Relaxed point defects in Ba4HfTiS4Se4 (Cmmm)

Each is one defect in a periodic cell, named by the atoms that it adds and removes. Nearby atoms may have rearranged, and its site needn't be the most stable one. Unless it was free, the lattice is the bulk crystal's, which may come from another functional.

One S vacancy (Ba16Hf4S15Se16Ti4, charge +2), relaxed in r2SCAN:
55
Lattice="0 -6.9 6.899 0 6.9 6.899 -16.4084 0 0" pbc="T T T"
S -8.206 -1.694 1.748
S -0.001 -1.618 1.819
S -8.205 1.696 1.756
Se -13.919 3.29 3.305
Se -2.488 3.288 3.303
Se -5.59 -0.007 3.45
Ba -10.478 3.436 3.436
Ba -5.933 3.435 3.436
Ti -0.002 -3.432 3.494
Ba -14.002 -0.112 3.524
Ba -2.41 -0.108 3.524
Se -10.82 -0.006 3.451
Ti -8.205 -0.009 3.453
S 0 1.668 5.002
S -0.001 -1.754 5.136
S -8.205 -1.696 5.139
S -8.204 1.703 5.136
S -0.001 -5.083 5.253
Ba -14.03 -3.356 6.804
Ba -2.38 -3.353 6.805
Hf -0.002 6.813 6.814
Ba -10.461 -6.885 6.907
Ba -5.948 -6.886 6.907
Se -10.878 -3.44 6.894
Hf -8.205 -3.45 6.898
Se -5.531 -3.44 6.893
Se -13.732 0.026 6.915
Ba -10.441 0.011 6.905
Ba -5.969 0.008 6.905
Se -2.678 0.027 6.915
Hf 0 0.013 6.888
Ba -14.098 3.407 6.937
Ba -2.312 3.408 6.934
Se -10.908 3.473 6.874
Hf -8.205 3.455 6.892
Se -5.503 3.474 6.876
Se -13.829 -6.732 7.038
Se -2.582 -6.732 7.037
S 0 -1.913 8.556
S -8.205 -1.696 8.662
S -8.205 1.696 8.655
S -0.001 1.754 8.657
Ba -14.067 0.032 10.298
Ba -2.343 0.033 10.296
Se -13.795 3.413 10.316
Ba -10.462 3.44 10.337
Ba -5.949 3.437 10.337
Se -2.615 3.412 10.316
Ti 0.001 -3.342 10.445
Se -10.854 -0.019 10.361
Ti -8.205 -0.014 10.358
Se -5.556 -0.019 10.361
S -8.205 -1.694 12.037
S -0.001 -1.75 12.043
S -8.206 1.69 12.038

One S vacancy (Ba16Hf4S15Se16Ti4, charge +1, atomic moments summing to 0.8 μB), loosely relaxed in r2SCAN:
55
Lattice="0 -6.9 6.899 0 6.9 6.899 -16.4084 0 0" pbc="T T T"
S -8.206 -1.69 1.743
S -0.001 -1.619 1.81
S -8.205 1.697 1.754
Se -13.898 3.297 3.299
Se -2.51 3.295 3.298
Ba -10.509 3.435 3.434
Ba -5.902 3.433 3.434
Ti -0.002 -3.43 3.455
Ba -14.051 -0.098 3.527
Ba -2.359 -0.096 3.527
Se -10.823 -0.008 3.452
Ti -8.204 -0.012 3.454
Se -5.588 -0.009 3.451
S 0 1.687 5.036
S -8.205 -1.695 5.139
S -8.204 1.706 5.132
S -0.001 -1.75 5.154
S -0.001 5.143 5.152
S -0.001 -5.086 5.264
Ba -14.067 -3.367 6.807
Ba -2.342 -3.365 6.808
Ba -10.491 -6.886 6.907
Ba -5.918 -6.888 6.907
Hf -8.206 -3.453 6.896
Se -10.879 -3.44 6.889
Se -5.531 -3.439 6.889
Se -13.714 0.026 6.923
Ba -10.451 0.011 6.906
Ba -5.959 0.008 6.907
Se -2.695 0.026 6.923
Hf 0 -0.007 6.883
Ba -14.13 3.416 6.924
Ba -2.28 3.416 6.923
Se -10.906 3.471 6.873
Hf -8.205 3.451 6.892
Se -5.504 3.471 6.874
Se -2.589 -6.751 7.037
Se -13.822 -6.75 7.038
S 0 -1.855 8.584
S -0.001 1.744 8.644
S -8.205 -1.7 8.662
S -8.205 1.697 8.653
Ba -14.105 0.029 10.318
Ba -2.305 0.03 10.317
Se -13.767 3.416 10.315
Ba -10.473 3.439 10.335
Ba -5.937 3.434 10.334
Se -2.643 3.415 10.315
Ti 0.001 -3.343 10.428
Se -10.852 -0.019 10.361
Ti -8.206 -0.017 10.359
Se -5.559 -0.019 10.361
S -8.205 -1.693 12.038
S -8.206 1.687 12.041
Hf -0.002 -0.095 13.694

One Se vacancy (Ba16Hf4S16Se15Ti4, charge +2), relaxed in r2SCAN:
55
Lattice="0 -6.9 6.899 0 6.9 6.899 -16.4084 0 0" pbc="T T T"
Se -13.698 -0.003 0.062
S -8.361 -1.65 1.799
S -8.359 1.639 1.79
Se -13.75 -3.39 3.445
Ba -14.291 -0.001 3.445
Ti -7.822 0.01 3.445
Se -5.471 0.006 3.445
Ba -2.19 -0.002 3.446
Se -13.749 3.389 3.445
S -0.013 -1.762 5.146
S -8.361 -1.644 5.093
S -8.359 1.645 5.092
S -0.015 1.76 5.146
Se -13.698 -0.002 6.829
Ba -14.146 -3.454 6.896
Se -10.884 -3.453 6.893
Se -5.584 -3.452 6.893
Ba -2.269 -3.451 6.894
Hf -8.232 -3.442 6.892
Ba -5.932 -0.002 6.934
Se -2.692 -0.003 6.899
Hf -0.003 -0.003 6.9
Ba -14.146 3.446 6.893
Se -10.883 3.446 6.893
Se -5.584 3.447 6.894
Ba -2.269 3.45 6.896
Hf -8.232 3.458 6.897
Ba -10.486 -0.001 7.071
S -0.015 -5.14 8.646
S -0.013 5.137 8.645
S -16.38 -1.756 8.655
S -8.185 -1.697 8.659
S -8.185 1.689 8.652
S -16.38 1.753 8.655
Ba -5.903 -3.397 10.344
Se -2.633 -3.444 10.345
Ti -0.012 -3.448 10.347
Ba -10.501 -3.268 10.343
Ba -14.126 -0.005 10.345
Se -10.849 -0.001 10.343
Ti -8.081 0.008 10.344
Se -5.552 0.001 10.343
Ba -2.239 0.002 10.344
Ba -10.503 3.269 10.343
Ba -5.904 3.4 10.343
Se -2.633 3.445 10.344
Ti -0.006 3.445 10.345
S -16.38 -1.755 12.035
S -8.185 -1.694 12.031
S -8.185 1.695 12.03
S -16.38 1.753 12.035
Ba -10.486 -0.001 13.615
Ba -5.933 -0.001 13.753
Se -2.692 -0.003 13.79
Hf -0.003 -0.002 13.791

One Ba vacancy (Ba15Hf4S16Se16Ti4, charge -2), loosely relaxed in r2SCAN:
55
Lattice="0 -6.9 6.899 0 6.9 6.899 -16.4084 0 0" pbc="T T T"
Hf -16.338 0.011 0.011
Ba -10.514 0 0.008
Ba -5.908 -0.003 0.02
Se -2.688 0.001 0.018
S -8.199 -1.699 1.745
S -8.2 1.702 1.746
Ti -16.272 -3.41 3.432
Ba -10.514 -3.44 3.444
Ba -5.879 -3.426 3.444
Se -2.67 -3.428 3.439
Se -10.792 -0.001 3.444
Ti -8.298 -0.022 3.443
Se -5.565 0 3.443
Ba -2.195 0 3.443
Ba -10.518 3.434 3.444
Ba -5.878 3.414 3.444
Se -2.664 3.433 3.442
Ti -16.288 3.419 3.453
S -8.199 -1.699 5.145
S -8.199 1.703 5.143
S -16.386 1.781 5.149
S -16.386 -1.78 5.155
Hf -8.196 -3.461 6.899
Ba -14.169 -3.449 6.896
Se -10.894 -3.449 6.893
Se -5.521 -3.449 6.894
Ba -2.236 -3.445 6.886
Hf -16.34 -0.002 6.875
Ba -10.513 -0.001 6.88
Ba -5.906 -0.004 6.866
Se -2.689 0.004 6.865
Hf -8.195 3.435 6.891
Ba -14.167 3.451 6.887
Se -10.894 3.452 6.894
Se -5.522 3.451 6.893
Ba -2.236 3.454 6.893
Se -13.719 0.004 6.993
S -16.392 -5.114 8.627
S -8.215 -1.694 8.647
S -8.215 1.698 8.65
S -0.057 1.756 8.648
S -16.383 5.123 8.633
S -0.059 -1.744 8.652
Se -13.782 -3.353 10.341
Ba -14.195 -0.002 10.34
Se -10.822 -0.001 10.343
Ti -8.215 -0.012 10.347
Se -5.596 -0.002 10.342
Ba -2.285 0.007 10.339
Se -13.778 3.355 10.34
S -8.216 -1.694 12.042
S -0.058 -1.75 12.033
S -8.216 1.699 12.038
S -0.058 1.749 12.027
Se -13.717 0.003 13.687

One Hf vacancy (Ba16Hf3S16Se16Ti4, charge -2, atomic moments summing to 1.3 μB), relaxed in r2SCAN:
55
Lattice="0 -6.9 6.899 0 6.9 6.899 -16.4084 0 0" pbc="T T T"
S -8.205 -1.707 1.767
S -8.208 1.705 1.768
Ba -14.205 -0.009 3.348
Ba -2.208 0.002 3.347
Se -2.671 -3.436 3.435
Se -13.741 3.429 3.433
Ba -10.512 3.45 3.449
Ti -0.002 3.446 3.45
Ba -10.512 -3.451 3.451
Se -10.824 -0.004 3.456
Ti -8.208 -0.001 3.454
Se -5.588 0 3.456
Ba -5.899 3.445 3.452
S -8.206 -1.694 5.15
S -0.002 -1.749 5.141
S -8.207 1.691 5.149
S -0.002 1.742 5.139
S -16.396 5.119 5.122
Ba -5.973 -6.894 6.901
Se -2.835 -6.888 6.898
Ba -14.221 -3.566 6.897
Ba -2.194 -3.539 6.899
Se -10.889 -3.442 6.899
Hf -8.208 -3.445 6.899
Se -5.523 -3.44 6.9
Se -13.725 -0.009 6.898
Ba -10.522 0 6.899
Ba -5.89 -0.002 6.898
Se -2.682 0.001 6.898
Hf 0 -0.003 6.9
Se -10.885 3.437 6.899
Hf -8.202 3.443 6.899
Se -5.522 3.438 6.9
Ba -14.217 3.53 6.9
Ba -2.191 3.56 6.897
Se -13.576 6.881 6.897
Ba -10.439 6.89 6.899
S -8.205 -1.694 8.65
S -8.207 1.691 8.649
S -0.014 -5.126 8.67
S -0.002 -1.749 8.654
S -0.002 1.743 8.655
S -16.398 5.119 8.672
Se -10.824 -0.004 10.342
Ti -8.204 -0.001 10.344
Se -5.587 0.001 10.342
Ba -5.9 3.448 10.347
Se -2.673 -3.436 10.361
Ba -14.204 -0.007 10.445
Ba -2.207 -0.001 10.447
Se -13.739 3.429 10.361
Ti -0.001 3.445 10.352
S -8.203 -1.707 12.031
S -8.208 1.705 12.031
S -0.014 1.772 12.022

One Hf vacancy (Ba16Hf3S16Se16Ti4, charge -1, atomic moments summing to 1.9 μB), relaxed in r2SCAN:
55
Lattice="0 -6.9 6.899 0 6.9 6.899 -16.4084 0 0" pbc="T T T"
S -8.202 -1.703 1.759
S -8.21 1.699 1.759
Se -2.653 -3.438 3.442
Ba -14.204 -0.013 3.392
Se -10.832 -0.006 3.439
Ti -8.207 -0.001 3.448
Se -5.58 0.001 3.439
Ba -2.208 0.007 3.391
Se -13.759 3.432 3.442
Ba -5.9 3.447 3.448
Ti -0.002 3.446 3.448
Ba -10.512 3.449 3.45
S -0.001 -5.129 5.133
S -8.207 -1.695 5.143
S 0 -1.749 5.143
S -8.205 1.692 5.144
S -0.004 1.743 5.141
S -0.002 5.123 5.133
Ba -5.97 -6.894 6.899
Se -2.748 -6.866 6.898
Ba -14.218 -3.519 6.899
Se -10.892 -3.466 6.899
Se -5.522 -3.463 6.899
Ba -2.193 -3.493 6.899
Hf -8.212 -3.447 6.899
Se -13.729 -0.009 6.898
Ba -10.516 0.001 6.9
Ba -5.897 -0.005 6.898
Se -2.679 0.003 6.898
Hf 0 -0.002 6.899
Hf -8.198 3.444 6.899
Ba -14.219 3.485 6.898
Se -10.889 3.458 6.899
Se -5.518 3.461 6.899
Ba -2.192 3.514 6.898
Se -13.663 6.859 6.898
Ba -10.441 6.889 6.898
S -0.001 -5.13 8.662
S -8.207 -1.696 8.655
S 0 -1.749 8.653
S -8.205 1.692 8.654
S -0.004 1.743 8.654
S -0.003 5.123 8.663
Ti -8.204 -0.001 10.349
Ba -10.511 3.447 10.347
Ba -5.9 3.447 10.35
Ti -0.002 3.447 10.349
Se -2.653 -3.438 10.354
Ba -14.204 -0.013 10.404
Se -10.832 -0.006 10.358
Se -5.579 0.001 10.359
Ba -2.208 0.006 10.405
Se -13.759 3.432 10.354
S -8.201 -1.703 12.039
S -8.21 1.699 12.039

One Ti vacancy (Ba16Hf4S16Se16Ti3, charge -4), relaxed in r2SCAN:
55
Lattice="0 -6.9 6.899 0 6.9 6.899 -16.4084 0 0" pbc="T T T"
Ba -10.363 0.002 0.168
Ba -6.04 -0.001 0.167
Ba -10.367 -3.261 3.452
Ba -6.04 -3.26 3.451
Ba -14.209 -0.002 3.45
Se -11.189 -0.002 3.451
Se -5.216 0.002 3.452
Ba -2.195 0.002 3.451
Ba -10.364 3.26 3.451
Ba -6.037 3.262 3.451
S -16.406 -1.775 5.17
S -8.205 -1.725 5.186
S -8.2 1.726 5.186
S -16.406 1.776 5.17
Ba -10.364 0.001 6.735
Ba -6.04 -0.001 6.735
Ba -14.099 -3.452 6.899
Se -10.959 -3.451 6.903
Hf -8.201 -3.452 6.9
Se -5.444 -3.448 6.899
Ba -2.304 -3.448 6.901
Hf -16.406 0 6.915
Se -13.744 0 6.933
Se -2.659 0 6.933
Ba -14.1 3.448 6.901
Se -10.959 3.448 6.899
Hf -8.201 3.452 6.901
Se -5.443 3.453 6.902
Ba -2.304 3.452 6.899
S -8.199 -5.174 8.619
S -16.405 -5.124 8.629
S -16.406 5.124 8.629
S -8.204 5.175 8.619
S -16.404 -1.746 8.664
S -8.201 -1.687 8.666
S -8.203 1.687 8.667
S 0.001 1.746 8.663
Ti -16.403 -3.432 10.349
Se -2.6 -3.426 10.35
Ba -14.034 -0.003 10.349
Se -10.846 -0.001 10.349
Ti -8.202 0 10.348
Se -5.558 0.002 10.35
Ba -2.371 0.004 10.349
Se -13.802 3.426 10.35
Se -2.602 3.428 10.35
Ti 0 3.432 10.349
Se -13.802 -3.428 10.35
S -16.405 -1.746 12.035
S -8.202 -1.686 12.035
S -8.203 1.686 12.035
S 0.001 1.746 12.035
Hf -16.406 0 13.783
Se -13.744 0.001 13.766
Se -2.66 0 13.767

One Ti vacancy (Ba16Hf4S16Se16Ti3, charge -1, atomic moments summing to 2 μB), loosely relaxed in r2SCAN:
55
Lattice="0 -6.9 6.899 0 6.9 6.899 -16.4084 0 0" pbc="T T T"
Se -13.723 0.003 0.014
Se -2.683 -0.003 0.015
Ba -10.404 0.006 0.051
Ba -6 -0.005 0.052
S -8.198 -1.724 1.764
S -8.207 1.725 1.764
Se -13.779 -3.441 3.451
Ba -10.413 -3.406 3.451
Ba -5.986 -3.43 3.451
Se -2.619 -3.441 3.451
Ba -14.188 0.01 3.451
Se -10.959 0.027 3.45
Se -5.445 -0.026 3.452
Ba -2.215 -0.009 3.45
Se -13.785 3.441 3.45
Ba -10.417 3.431 3.451
Ba -5.989 3.406 3.452
Se -2.623 3.44 3.451
S -8.196 -1.724 5.139
S -8.206 1.725 5.139
S -16.402 -1.76 5.152
S -0.002 1.76 5.152
Ba -14.118 -3.451 6.904
Hf -8.202 -3.45 6.901
Se -5.5 -3.461 6.906
Se -10.904 -3.438 6.895
Ba -2.286 -3.449 6.897
Hf -16.405 0 6.905
Se -13.721 0.003 6.886
Ba -10.405 0.006 6.851
Ba -5.999 -0.005 6.852
Se -2.681 -0.003 6.887
Ba -14.118 3.448 6.896
Se -5.5 3.439 6.896
Se -10.904 3.462 6.905
Hf -8.202 3.451 6.901
Ba -2.286 3.452 6.903
S -0.001 -5.14 8.648
S -16.402 5.14 8.648
S 0.001 -1.753 8.658
S -8.201 -1.683 8.654
S -8.203 1.684 8.654
S -16.405 1.753 8.658
Ti -0.009 -3.444 10.349
Ba -14.077 -0.005 10.349
Ti -8.202 0 10.349
Ti -16.394 3.444 10.349
Se -10.826 0.006 10.351
Se -5.577 -0.005 10.35
Ba -2.328 0.004 10.35
S 0.001 -1.753 12.041
S -8.2 -1.683 12.046
S -8.202 1.683 12.047
S -16.405 1.753 12.041
Hf 0.001 0 13.793

One interstitial S atom (Ba16Hf4S17Se16Ti4, charge -2), loosely relaxed in r2SCAN:
57
Lattice="0 -6.9 6.899 0 6.9 6.899 -16.4084 0 0" pbc="T T T"
Ba -10.463 0.037 0.062
S -8.199 -1.682 1.735
S -8.093 1.714 1.749
S -0.113 1.733 1.748
S -4.102 1.725 1.831
Ba -10.516 -3.392 3.442
Se -10.897 0.044 3.397
Ba -2.307 -0.031 3.444
Ba -14.122 0.057 3.413
Ba -10.492 3.391 3.413
Ti -16.334 -3.433 3.475
Ti -8.06 -0.042 3.482
Se -5.678 -0.262 3.705
S -16.363 -1.777 5.145
S -8.483 -1.686 5.144
S -16.397 1.733 5.14
S -8.215 1.714 5.141
S -16.131 5.132 5.146
Se -5.63 -3.167 6.6
Se -13.691 -6.863 6.93
Ba -5.853 -6.84 6.9
Se -10.923 -3.487 6.928
Ba -2.353 -3.509 6.899
Hf -8.185 -3.43 6.879
Se -13.725 -0.019 6.895
Ba -10.503 0.009 6.857
Se -2.693 -0.022 6.881
Hf -0.001 -0.005 6.892
Ba -14.108 3.441 6.859
Se -10.887 3.467 6.895
Hf -8.204 3.455 6.891
Se -5.514 3.47 6.881
Hf -0.018 6.88 6.878
Ba -14.15 -3.49 6.962
Ba -5.984 0.054 6.97
Ba -2.222 3.394 6.97
S -0.007 -1.77 8.634
S -8.225 -1.678 8.653
S -16.364 1.737 8.65
S -8.249 1.711 8.651
S -16.389 5.128 8.653
Se -13.717 -3.495 10.297
Ba -5.899 -3.419 10.341
Ba -14.098 -0.06 10.343
Se -10.847 0.017 10.336
Se -5.571 0.001 10.344
Ba -2.249 0.082 10.277
Se -13.767 3.431 10.337
Ba -5.958 3.366 10.278
Se -2.635 3.448 10.345
Ti -0.145 -3.409 10.381
Ti -8.283 -0.015 10.373
Se -2.526 -3.189 10.603
S -8.251 -1.676 12.042
S -16.388 1.748 12.027
S -8.227 1.698 12.028
Se -2.57 -0.282 13.502

One interstitial Se atom (Ba16Hf4S16Se17Ti4, charge -2), loosely relaxed in r2SCAN:
57
Lattice="0 -6.9 6.899 0 6.9 6.899 -16.4084 0 0" pbc="T T T"
Ba -10.47 0.049 0.078
S -8.202 -1.682 1.735
S -8.07 1.716 1.746
S -0.132 1.732 1.745
Se -4.1 1.723 1.856
Se -10.904 0.044 3.4
Ba -14.12 0.066 3.407
Ba -10.494 3.382 3.405
Ti -16.29 -3.453 3.467
Ba -10.508 -3.377 3.451
Ba -2.254 -0.093 3.492
Ti -8.042 -0.037 3.478
Se -5.668 -0.266 3.705
S -8.473 -1.681 5.149
S -16.394 1.726 5.141
S -8.217 1.721 5.141
S -16.336 -1.786 5.152
S -16.139 5.126 5.153
Se -5.621 -3.163 6.59
Ba -2.311 -3.471 6.845
Ba -10.499 0.004 6.845
Ba -14.11 3.443 6.848
Se -13.696 -6.865 6.93
Se -10.922 -3.484 6.926
Hf -8.171 -3.424 6.881
Hf -16.386 -0.009 6.893
Se -13.715 -0.022 6.901
Se -2.683 -0.022 6.884
Se -10.901 3.467 6.901
Hf -8.228 3.458 6.892
Se -5.525 3.471 6.883
Hf -0.036 6.874 6.88
Ba -14.144 -3.501 6.977
Ba -5.987 0.06 6.968
Ba -2.22 3.392 6.965
S -0.003 -1.767 8.637
S -8.258 1.71 8.649
S -8.229 -1.677 8.659
S -16.357 1.739 8.65
S -16.384 5.127 8.66
Se -13.712 -3.496 10.301
Se -10.86 0.025 10.333
Se -5.575 0.012 10.337
Ba -2.25 0.079 10.274
Se -13.754 3.424 10.334
Ba -5.96 3.368 10.271
Se -2.63 3.437 10.338
Ba -5.948 -3.353 10.393
Ti -0.164 -3.415 10.377
Ba -14.105 -0.076 10.352
Ti -8.325 0.005 10.365
Se -2.535 -3.184 10.605
S -8.278 -1.667 12.049
S -16.379 1.743 12.024
S -8.234 1.703 12.026
Se -2.582 -0.288 13.491
Ba -5.891 0.018 13.742

One interstitial Ba atom (Ba17Hf4S16Se16Ti4, charge +2), loosely relaxed in r2SCAN:
57
Lattice="0 -6.9 6.899 0 6.9 6.899 -16.4084 0 0" pbc="T T T"
S -16.325 -1.704 1.721
S -8.162 -1.665 1.727
S -8.132 1.718 1.726
Ba -2.031 0.363 3.136
Se -5.416 0.13 3.303
Ba -14.04 0.006 3.421
Se -10.754 0.001 3.443
Ti -8.26 0.011 3.413
Se -13.767 -3.333 3.483
S -16.323 -5.08 5.12
S -7.973 -1.658 5.108
Ba -3.804 -1.701 5.113
S -0.407 -1.706 5.087
S -8.153 1.718 5.104
S -16.325 1.8 5.103
Ba -14.028 -3.406 6.824
Se -10.793 -3.399 6.844
Hf -16.389 0.002 6.834
Se -13.718 -0.039 6.776
Se -10.86 3.483 6.849
Se -5.515 3.499 6.844
Ba -2.203 3.55 6.798
Hf -8.155 -3.433 6.861
Ba -10.454 0.015 6.865
Ba -14.058 3.466 6.897
Hf -8.226 3.474 6.852
Se -5.407 -3.532 6.976
Ba -6.038 0.203 7.049
Se -2.649 0.273 7.106
Ba -2.001 -3.658 7.177
S -16.143 -5.105 8.612
S -16.296 -1.723 8.618
S -8.151 -1.669 8.622
S -8.26 1.724 8.62
S -16.248 1.787 8.605
Se -2.599 3.236 10.057
Ba -6.033 3.276 10.125
Ti -16.384 3.422 10.25
Se -13.653 -3.402 10.336
Ba -10.401 -3.416 10.304
Ba -5.84 -3.428 10.34
Se -2.528 -3.37 10.342
Se -10.786 0.022 10.313
Se -5.557 0.005 10.335
Ba -14.033 0.074 10.288
Ba -10.47 3.466 10.322
Ti -16.139 -3.382 10.354
Ti -8.206 -0.031 10.354
Ba -2.213 -0.023 10.372
S -16.258 -1.709 11.99
S -8.186 -1.665 12.014
S -8.15 1.728 12.006
Hf -16.215 0.014 13.736
Se -13.598 0.016 13.733
Se -2.551 0.032 13.739
Ba -10.393 0.034 13.754
Ba -5.857 0 13.765

One interstitial Hf atom (Ba16Hf5S16Se16Ti4, charge +4), relaxed in r2SCAN:
57
Lattice="0 -6.9 6.899 0 6.9 6.899 -16.4084 0 0" pbc="T T T"
Hf -4.103 1.724 1.727
S -8.219 -1.702 1.8
S -8.284 1.676 1.758
Se -5.366 0.203 3.222
Ti -8.512 0.02 3.428
Se -10.9 -0.05 3.498
Ba -14.138 -0.027 3.46
Se -13.712 3.499 3.499
Ba -2.017 -0.212 3.643
S -16.233 -1.752 5.148
S -7.982 -1.694 5.136
S -8.211 1.648 5.146
S -16.405 1.8 5.145
Ba -2.012 -3.245 6.689
Ba -6.193 6.69 6.688
Ba -14.122 -3.434 6.872
Se -10.913 -3.413 6.86
Hf -8.368 -3.439 6.884
Hf -16.308 0.016 6.922
Se -13.692 0.023 6.919
Ba -10.466 0.017 6.928
Se -2.628 0.006 6.901
Ba -14.151 3.428 6.929
Se -10.919 3.425 6.917
Hf -8.302 3.435 6.921
Se -5.575 3.442 6.9
Se -13.703 6.862 6.86
Ba -5.905 0.056 6.954
Ba -2.302 3.396 6.955
Se -2.782 -6.683 7.095
Se -5.426 -3.669 7.095
S -8.207 -1.693 8.631
S -16.406 5.142 8.632
S -16.328 -5.127 8.658
S -16.395 -1.75 8.699
S -8.221 1.689 8.655
S -16.394 1.759 8.656
Se -2.839 -3.655 10.121
Ti -16.101 -3.471 10.326
Ba -14.129 0.038 10.33
Se -10.853 0.012 10.33
Ti -8.334 0.037 10.314
Se -5.607 0 10.347
Ba -2.32 0.063 10.292
Ti -16.28 3.413 10.316
Se -13.76 3.437 10.329
Ba -10.484 3.411 10.333
Ba -5.885 3.387 10.288
Se -2.598 3.447 10.348
Ba -10.477 -3.425 10.355
Ba -6.189 -3.239 10.545
S -0.223 -1.757 12.035
S -8.381 -1.699 12.045
S -16.405 1.73 12.033
S -8.206 1.719 12.032
Hf -16.249 -0.012 13.784
Ba -10.487 -0.014 13.771

One interstitial Ti atom (Ba16Hf4S16Se16Ti5, charge +4), relaxed in r2SCAN:
57
Lattice="0 -6.9 6.899 0 6.9 6.899 -16.4084 0 0" pbc="T T T"
S -8.205 -1.703 1.801
S -8.306 1.67 1.758
Se -5.338 0.282 3.141
Se -2.606 -3.444 3.45
Ti -8.517 0.021 3.424
Se -10.903 -0.063 3.507
Ba -14.148 -0.03 3.46
Ba -2.036 -0.19 3.621
S -16.247 -1.751 5.15
S -7.944 -1.699 5.134
S -8.199 1.64 5.145
S -0.005 1.808 5.145
Ba -2.048 -3.262 6.704
Ba -14.123 -3.432 6.867
Se -10.899 -3.41 6.852
Hf -8.35 -3.441 6.885
Hf -16.316 0.017 6.92
Se -13.695 0.023 6.917
Ba -10.457 0.02 6.933
Se -2.634 0.008 6.896
Ba -14.155 3.431 6.934
Se -10.919 3.425 6.916
Hf -8.3 3.433 6.92
Se -5.573 3.44 6.895
Ba -5.909 0.054 6.97
Ba -2.295 3.394 6.97
Se -2.793 -6.614 7.158
Se -5.411 -3.738 7.157
Ti -4.103 -5.177 8.616
S -8.2 -1.698 8.631
S -0.005 5.146 8.631
S -16.308 -5.121 8.659
S 0.001 -1.748 8.701
S -8.217 1.686 8.656
S -16.395 1.762 8.657
Se -2.869 -3.735 10.04
Ti -16.097 -3.471 10.323
Ba -14.136 0.046 10.331
Se -10.849 0.008 10.33
Ti -8.326 0.029 10.321
Se -5.599 -0.007 10.348
Ba -2.322 0.08 10.286
Ti -16.287 3.421 10.322
Se -13.764 3.44 10.331
Ba -10.477 3.404 10.328
Ba -5.883 3.368 10.285
Se -13.71 -3.388 10.407
Ba -10.466 -3.421 10.36
Ba -6.169 -3.262 10.517
S -0.261 -1.753 12.034
S -8.366 -1.701 12.048
S -8.197 1.715 12.035
S -0.009 1.734 12.035
Ba -6.156 -0.188 13.601
Hf -16.262 -0.009 13.784
Se -13.713 -0.041 13.752
Ba -10.492 -0.021 13.766

S in place of one Ba atom (Ba15Hf4S17Se16Ti4, charge +2), relaxed in r2SCAN:
56
Lattice="0 -6.9 6.899 0 6.9 6.899 -16.4084 0 0" pbc="T T T"
Hf -0.134 0.014 0.034
Se -13.708 -0.208 0.593
S -0.179 -1.767 1.779
S -8.202 -1.69 1.758
S -8.265 1.623 1.79
S -13.559 -0.654 2.866
Se -13.701 -2.869 3.275
Se -11.451 -0.154 3.309
Ti -7.746 -0.067 3.421
Se -5.403 -0.047 3.44
Ti -0.257 -3.394 3.474
Ba -2.113 0.092 3.527
Ti -16.317 3.382 3.463
Se -2.644 3.468 3.521
Se -2.672 -3.56 3.585
S -8.267 -1.673 5.093
S -8.309 1.609 5.062
S -15.951 -5.154 5.168
S -0.054 -1.81 5.211
S -0.002 1.78 5.184
S -16.317 5.195 5.205
Ba -14.161 3.317 6.806
Se -2.706 -6.781 6.852
Se -10.902 -3.51 6.854
Hf -8.222 -3.502 6.89
Se -5.575 -3.457 6.901
Hf -16.386 -0.004 6.909
Ba -10.543 -0.032 6.897
Se -2.689 0.058 6.936
Se -10.885 3.441 6.89
Hf -8.218 3.375 6.862
Se -5.566 3.42 6.879
Ba -2.262 3.433 6.865
Ba -10.402 6.858 6.867
Ba -2.282 -3.376 7.023
Ba -14.16 -3.328 7.037
Se -13.746 -0.011 6.962
Ba -5.938 -0.028 6.965
S -0.02 -5.089 8.645
S -8.275 -1.72 8.637
S -8.23 1.655 8.63
S -0.058 -1.726 8.703
S -16.341 1.791 8.733
Ba -14.163 -0.152 10.227
Ba -10.551 -3.452 10.329
Ba -5.901 -3.404 10.338
Ti -8.233 -0.07 10.33
Se -5.592 -0.035 10.329
Ba -5.952 3.319 10.337
Ba -10.395 3.403 10.318
Se -13.794 -3.415 10.361
Ba -2.251 -0.067 10.354
Se -10.887 0.011 10.38
S -8.223 -1.733 12.015
S -8.202 1.668 12.024
Ba -5.944 -0.025 13.701

S in place of one Ba atom (Ba15Hf4S17Se16Ti4, charge -2), relaxed in r2SCAN:
56
Lattice="0 -6.9 6.899 0 6.9 6.899 -16.4084 0 0" pbc="T T T"
S -8.187 1.657 1.749
S -11.552 0.706 1.881
Ti -7.945 -0.116 3.382
Ba -14.094 -0.007 3.387
Se -5.438 -0.018 3.383
Ba -2.227 0.014 3.385
Ba -10.482 3.314 3.382
Se -10.646 -0.165 3.685
S -16.397 -1.788 5.138
S -8.13 -1.659 5.148
S -16.386 1.74 5.09
S -8.066 1.704 5.082
Se -5.51 -3.466 6.834
Se -10.86 -3.259 6.786
Se -13.706 -0.013 6.843
Se -2.657 -0.004 6.844
Se -10.874 3.309 6.85
Hf -8.245 3.387 6.847
Ba -2.279 3.459 6.847
Hf -8.265 -3.552 6.883
Ba -14.072 -3.52 6.87
Ba -2.282 -3.465 6.872
Hf -16.374 0.013 6.862
Ba -5.929 -0.016 6.917
Ba -14.096 3.488 6.871
Se -5.488 3.473 6.867
Ba -10.38 0.014 6.96
S -16.362 -5.126 8.605
S -16.402 -1.741 8.622
S -8.153 -1.733 8.634
S -8.135 1.658 8.621
S -16.395 1.77 8.602
S -16.391 5.154 8.637
S -8.144 5.152 8.637
Se -10.836 -0.046 10.233
Se -2.634 -3.488 10.271
Ti -16.364 -3.401 10.34
Ba -5.923 -3.424 10.303
Ba -14.12 0.021 10.28
Se -5.511 -0.026 10.321
Ba -2.316 -0.016 10.308
Se -13.752 3.45 10.313
Ba -10.42 3.381 10.283
Ba -5.921 3.371 10.307
Se -2.625 3.472 10.28
Se -13.799 -3.364 10.367
Ti -8.364 -0.09 10.375
Ti -0.014 3.429 10.358
S -0.111 -1.778 12.015
S -8.215 -1.706 12.018
S -8.188 1.72 11.951
S -0.052 1.746 11.978
Se -13.821 -0.047 13.53
Ba -6.009 -0.012 13.701
Hf -16.383 -0.003 13.788
Se -2.706 0.021 13.754
